Relaxed structures from a DFT study of gaseous FeBr2(CO)4; name: dibromotetracarbonyliron

They can include metastable forms and fragments. An ion may have rearranged or come apart. Learned potentials proposed many of the starting structures.

The neutral form of FeBr2(CO)4 (2 Br, 4 C, 1 Fe and 4 O atoms, singlet), relaxed in ωB97X-D3(BJ):
11
pbc="F F F"
Fe 0 0 0
Br -0.475 -0.139 2.352
Br 0.474 0.139 -2.353
C 0.294 -1.846 -0.047
O 0.47 -2.956 -0.075
C 1.809 0.28 0.381
O 2.897 0.447 0.61
C -1.809 -0.28 -0.381
O -2.897 -0.448 -0.61
C -0.294 1.846 0.047
O -0.469 2.956 0.075

The cation of FeBr2(CO)4 (2 Br, 4 C, 1 Fe and 4 O atoms, charge +1, doublet), relaxed in ωB97X-D3(BJ):
11
pbc="F F F"
Fe 0.028 -0.132 -0.092
Br 0.627 -0.909 -2.288
Br 0.09 -2.536 -0.115
C 0.087 1.688 -0.483
O 0.132 2.775 -0.751
C -1.791 -0.264 -0.644
O -2.847 -0.377 -0.993
C 1.885 -0.179 0.332
O 2.979 -0.243 0.556
C -0.451 0.052 1.698
O -0.739 0.125 2.779

The anion of FeBr2(CO)4 (2 Br, 4 C, 1 Fe and 4 O atoms, charge -1, doublet), relaxed in ωB97X-D3(BJ):
11
pbc="F F F"
Fe 0 0 0
Br -0.742 -0.24 2.685
Br 0.739 0.242 -2.686
C 0.228 -1.836 -0.119
O 0.37 -2.958 -0.197
C 1.771 0.185 0.516
O 2.852 0.3 0.835
C -1.779 -0.189 -0.49
O -2.866 -0.306 -0.785
C -0.22 1.839 0.094
O -0.354 2.963 0.148
